Relaxed surfaces of Ti2GaAl (P4/mmm)

Miller indices refer to the conventional cell with roughly a = 4.0 Å, c = 4.0 Å. A slab's termination, or an adsorbate's site, needn't be the most stable one. Unless it was free, the lattice is the bulk crystal's, which may come from another functional.

A (100) slab (3 Al, 3 Ga and 6 Ti atoms), relaxed in RPBE with the first 6 atoms held:
12
Lattice="4.0082 0 0 0 4.0758 0 0 0 24.7205" pbc="T T F"
Ga 0 0 6.096
Ti 2.004 2.038 6.124
Al 2.004 0 8.048
Ti 0 2.038 8.12
Ga 0 0 10.108
Ti 2.004 2.038 10.108
Al 2.004 0 12.107
Ti 0 2.038 12.091
Ga 0 0 14.141
Ti 2.004 2.038 14.091
Al 2.004 0 16.139
Ti 0 2.038 16.078

A (100) slab with Cl added as an adsorbate (12 Al, 1 Cl, 12 Ga and 24 Ti atoms), relaxed in RPBE with the first 24 atoms held:
49
Lattice="0 8.1517 0 -8.0164 -4.0758 0 0 0 24.7205" pbc="T T F"
Ti -6.012 -2.038 6.124
Ga -4.008 0 6.096
Ga 0 0 6.096
Ti -6.012 2.038 6.124
Ti -2.004 2.038 6.124
Ga -4.008 4.076 6.096
Ga 0 4.076 6.096
Ti -2.004 6.114 6.124
Al -6.012 0 8.048
Al -2.004 0 8.048
Al -6.012 4.076 8.048
Al -2.004 4.076 8.048
Ti -4.008 -2.038 8.12
Ti -4.008 2.038 8.12
Ti 0 2.038 8.12
Ti 0 6.114 8.12
Ti -6.012 -2.038 10.108
Ga -4.008 0 10.108
Ga 0 0 10.108
Ti -6.012 2.038 10.108
Ti -2.004 2.038 10.108
Ga -4.008 4.076 10.108
Ga 0 4.076 10.108
Ti -2.004 6.114 10.108
Al -6.009 0 12.109
Al -2.008 0 12.107
Ti -4.009 2.039 12.09
Ti 0.001 2.039 12.094
Al -6.01 4.076 12.117
Al -2.006 4.076 12.116
Ti -4.009 6.112 12.091
Ti 0 6.112 12.094
Ti -5.981 -1.999 14.12
Ga -4.008 0 14.149
Ti -5.981 2.001 14.12
Ti -2.034 2.004 14.114
Ga -7.963 4.076 14.086
Ga -4.009 4.075 14.146
Ga -0.052 4.076 14.087
Ti -2.034 6.149 14.115
Al -6.146 0 16.075
Al -1.859 0.001 16.059
Ti -0.003 2.035 16.065
Ti -4.006 2.088 16.146
Al -6.009 4.076 16.134
Al -2.005 4.076 16.13
Ti -4.007 6.059 16.146
Ti -0.002 6.117 16.065
Cl -4.009 -0.007 17.805

A (100) slab with Cl added as an adsorbate (12 Al, 1 Cl, 12 Ga and 24 Ti atoms), relaxed in RPBE with the first 24 atoms held:
49
Lattice="0 8.1517 0 -8.0164 -4.0758 0 0 0 24.7205" pbc="T T F"
Ti -4.008 -2.038 6.13
Al -6.012 0 6.068
Al -2.004 0 6.068
Ti -4.008 2.038 6.13
Ti 0 2.038 6.13
Al -6.012 4.076 6.068
Al -2.004 4.076 6.068
Ti 0 6.114 6.13
Ti -6.012 -2.038 8.115
Ga -4.008 0 8.068
Ga 0 0 8.068
Ti -6.012 2.038 8.115
Ti -2.004 2.038 8.115
Ga -4.008 4.076 8.068
Ga 0 4.076 8.068
Ti -2.004 6.114 8.115
Ti -4.008 -2.038 10.108
Al -6.012 0 10.108
Al -2.004 0 10.108
Ti -4.008 2.038 10.108
Ti 0 2.038 10.108
Al -6.012 4.076 10.108
Al -2.004 4.076 10.108
Ti 0 6.114 10.108
Ti -6.013 -2.038 12.09
Ga -4.004 0.006 12.112
Ga -0.004 0.006 12.112
Ti -6.011 2.038 12.09
Ti -2.004 2.039 12.103
Ga -4.006 4.069 12.11
Ga -0.002 4.069 12.11
Ti -2.004 6.112 12.096
Ti -8.005 -2.036 14.105
Al -6.011 -0.001 14.144
Ti -4.02 2.04 14.106
Al -6.015 4.075 14.144
Ti -3.997 6.11 14.085
Ti -0.011 6.111 14.085
Al -2.004 0.024 14.195
Al -2.004 4.05 14.194
Ti -5.983 -2.039 16.085
Ga -7.998 0.011 16.084
Ga -4.025 -0.013 16.083
Ti -6.041 2.037 16.086
Ga -8.001 4.063 16.083
Ga -4.028 4.087 16.083
Ti -2.005 6.112 16.09
Ti -2.005 2.036 16.365
Cl -2.013 2.057 18.634

A (100) slab with Cl added as an adsorbate (12 Al, 1 Cl, 12 Ga and 24 Ti atoms), relaxed in RPBE with the first 24 atoms held:
49
Lattice="0 8.1517 0 -8.0164 -4.0758 0 0 0 24.7205" pbc="T T F"
Ti -6.012 -2.038 6.124
Ga -4.008 0 6.096
Ga 0 0 6.096
Ti -6.012 2.038 6.124
Ti -2.004 2.038 6.124
Ga -4.008 4.076 6.096
Ga 0 4.076 6.096
Ti -2.004 6.114 6.124
Al -6.012 0 8.048
Al -2.004 0 8.048
Al -6.012 4.076 8.048
Al -2.004 4.076 8.048
Ti -4.008 -2.038 8.12
Ti -4.008 2.038 8.12
Ti 0 2.038 8.12
Ti 0 6.114 8.12
Ti -6.012 -2.038 10.108
Ga -4.008 0 10.108
Ga 0 0 10.108
Ti -6.012 2.038 10.108
Ti -2.004 2.038 10.108
Ga -4.008 4.076 10.108
Ga 0 4.076 10.108
Ti -2.004 6.114 10.108
Al -6.014 0.006 12.109
Al -2.002 -0.006 12.11
Ti -4.01 2.038 12.088
Ti 0 2.038 12.088
Al -6.014 4.07 12.109
Al -2.002 4.082 12.11
Ti -4.005 6.114 12.089
Ti 0 6.114 12.099
Ti -6.02 -2.038 14.082
Ga -4.009 0 14.122
Ti -6.005 2.038 14.101
Ti -1.997 2.038 14.081
Ga -4.009 4.076 14.122
Ti -2.011 6.114 14.105
Ga 0 4.094 14.161
Ga 0 8.133 14.161
Ti -4.028 -2.038 16.073
Al -6 -0.011 16.098
Al -2.019 0.012 16.097
Ti -3.989 2.038 16.072
Ti 0 2.038 16.065
Al -6 4.086 16.098
Al -2.019 4.063 16.097
Ti 0 6.114 16.344
Cl -0.041 6.114 18.613
